Relaxed structures: Fd-3m Si(111) on R-3m RbErO2(10-14)

4 cells of Si(111) on 2 of RbErO2(10-14), with [1-21] along [1-210]; the film is strained by +3.0% and −1.3% in the plane and −0.3% along its normal. The learned potential PET-MAD placed the film on the substrate, for up to three pairs of terminations. DFT then relaxed up to 6 Å on each side of the interface, with the rest of the substrate held and the rest of the film rigid, and the same atoms of each slab alone.

The interface (Er16H4O32Rb16Si64), relaxed in r2SCAN+rVV10:
132
Lattice="6.8495 0 0 0 7.5799 0 0 0 60.48" pbc="T T F"
Rb 1.72 4.24 7.549
Rb 5.145 4.24 7.549
O 3.421 6.588 7.853
O 6.846 6.588 7.853
Er 1.711 0.403 8.123
Er 5.135 0.403 8.123
O 3.422 1.973 8.232
O 6.847 1.973 8.232
O 1.711 0.576 10.306
O 5.136 0.576 10.306
Er 3.424 2.123 10.514
Er 6.849 2.123 10.514
Rb 0.003 5.798 10.513
Rb 3.427 5.798 10.513
O 1.711 3.577 10.8
O 5.136 3.577 10.8
O 0 2.153 12.861
O 3.425 2.153 12.861
Er 1.712 3.633 13.115
Er 5.137 3.633 13.115
Rb 1.712 7.423 13.115
Rb 5.137 7.423 13.115
O 0 5.113 13.369
O 3.425 5.113 13.369
O 1.712 3.7 15.391
O 5.137 3.7 15.391
Rb 0 1.39 15.645
Rb 3.425 1.39 15.645
Er 0 5.18 15.645
Er 3.425 5.18 15.645
O 1.712 6.66 15.899
O 5.137 6.66 15.899
O 0 5.248 17.922
O 3.425 5.248 17.922
Rb 1.712 2.938 18.175
Rb 5.137 2.938 18.175
Er 1.712 6.728 18.175
Er 5.137 6.728 18.175
O 0 0.628 18.429
O 3.425 0.628 18.429
O 1.712 6.795 20.452
O 5.137 6.795 20.452
Er 0 0.695 20.706
Er 3.425 0.695 20.706
Rb 0 4.485 20.706
Rb 3.425 4.485 20.706
O 1.712 2.175 20.959
O 5.137 2.175 20.959
O 0.005 0.768 22.982
O 3.421 0.768 22.98
Er 5.136 2.211 23.209
Er 1.715 2.237 23.263
Rb 1.716 6.125 23.33
Rb 5.134 6.061 23.263
O 0.013 3.738 23.564
O 3.417 3.732 23.566
O 5.143 2.243 25.42
O 1.712 2.369 25.459
Er 3.531 3.68 25.778
Er 6.75 3.689 25.762
O 5.136 5.165 25.768
Rb 6.801 0.071 26.122
Rb 3.437 0.051 26.184
O 1.693 4.996 26.846
Si 1.662 5.064 28.523
Si 5.086 3.213 28.578
Si 1.686 1.358 28.839
Si 5.098 6.992 29.183
Si 3.938 1.395 29.509
Si 0.458 3.236 29.462
Si 3.904 5.026 29.46
Si 0.572 6.987 29.469
Si 0.479 3.233 31.827
Si 3.88 5.091 31.836
Si 3.908 1.293 31.88
Si 0.475 6.985 31.852
Si 6.177 1.323 32.6
Si 2.724 3.197 32.617
Si 6.139 5.104 32.614
Si 2.732 6.983 32.619
Si 6.164 1.308 34.972
Si 2.739 3.203 34.972
Si 6.164 5.098 34.972
Si 2.739 6.993 34.972
Si 1.574 1.308 35.742
Si 4.999 3.203 35.742
Si 1.574 5.098 35.742
Si 4.999 6.992 35.742
Si 1.597 1.308 38.097
Si 5.022 3.203 38.097
Si 1.597 5.098 38.097
Si 5.022 6.993 38.097
Si 3.857 1.308 38.868
Si 0.433 3.203 38.868
Si 3.857 5.098 38.868
Si 0.433 6.992 38.868
Si 3.881 1.308 41.223
Si 0.456 3.203 41.223
Si 3.881 5.098 41.223
Si 0.456 6.993 41.223
Si 6.141 1.308 41.994
Si 2.716 3.203 41.994
Si 6.141 5.098 41.994
Si 2.716 6.992 41.994
Si 6.164 1.308 44.349
Si 2.739 3.203 44.349
Si 6.164 5.098 44.349
Si 2.739 6.993 44.349
Si 1.574 1.308 45.119
Si 4.999 3.203 45.119
Si 1.574 5.098 45.119
Si 4.999 6.992 45.119
Si 1.567 1.31 47.468
Si 4.991 3.205 47.468
Si 1.567 5.1 47.468
Si 4.991 6.995 47.468
Si 3.823 1.311 48.236
Si 0.398 3.206 48.236
Si 3.823 5.101 48.236
Si 0.398 6.996 48.236
Si 3.823 1.315 50.587
Si 0.398 3.21 50.587
Si 3.823 5.105 50.587
Si 0.398 7 50.587
Si 6.079 1.316 51.328
Si 2.654 3.211 51.328
Si 6.079 5.106 51.328
Si 2.654 7.001 51.328
H 6.073 1.317 52.823
H 2.648 3.212 52.823
H 6.073 5.107 52.823
H 2.648 7.002 52.823

The strained slab of Fd-3m Si(111) alone (H4Si64), relaxed in r2SCAN+rVV10:
68
Lattice="6.8495 0 0 0 7.5799 0 0 0 38.4" pbc="T T F"
Si 1.665 1.37 7.217
Si 5.089 3.265 7.217
Si 1.665 5.16 7.217
Si 5.089 7.055 7.217
Si 3.922 1.37 7.832
Si 0.497 3.265 7.832
Si 3.922 5.16 7.832
Si 0.497 7.055 7.832
Si 3.901 1.367 10.214
Si 0.476 3.262 10.214
Si 3.901 5.157 10.214
Si 0.476 7.052 10.214
Si 6.157 1.367 10.971
Si 2.732 3.262 10.971
Si 6.157 5.157 10.971
Si 2.732 7.052 10.971
Si 6.156 1.368 13.332
Si 2.731 3.263 13.332
Si 6.156 5.158 13.332
Si 2.731 7.053 13.332
Si 1.566 1.368 14.102
Si 4.991 3.263 14.102
Si 1.566 5.158 14.102
Si 4.991 7.053 14.102
Si 1.589 1.368 16.457
Si 5.014 3.263 16.457
Si 1.589 5.158 16.457
Si 5.014 7.053 16.457
Si 3.849 1.368 17.228
Si 0.425 3.263 17.228
Si 3.849 5.158 17.228
Si 0.425 7.053 17.228
Si 3.873 1.368 19.583
Si 0.448 3.263 19.583
Si 3.873 5.158 19.583
Si 0.448 7.053 19.583
Si 6.133 1.368 20.354
Si 2.708 3.263 20.354
Si 6.133 5.158 20.354
Si 2.708 7.053 20.354
Si 6.156 1.368 22.709
Si 2.731 3.263 22.709
Si 6.156 5.158 22.709
Si 2.731 7.053 22.709
Si 1.566 1.368 23.479
Si 4.991 3.263 23.479
Si 1.566 5.158 23.479
Si 4.991 7.053 23.479
Si 1.558 1.37 25.828
Si 4.983 3.265 25.828
Si 1.558 5.16 25.828
Si 4.983 7.055 25.828
Si 3.815 1.371 26.596
Si 0.39 3.266 26.596
Si 3.815 5.161 26.596
Si 0.39 7.056 26.596
Si 3.815 1.376 28.947
Si 0.39 3.271 28.947
Si 3.815 5.166 28.947
Si 0.39 7.06 28.947
Si 6.071 1.376 29.688
Si 2.646 3.271 29.688
Si 6.071 5.166 29.688
Si 2.646 7.061 29.688
H 6.065 1.377 31.183
H 2.64 3.272 31.183
H 6.065 5.168 31.183
H 2.64 7.062 31.183
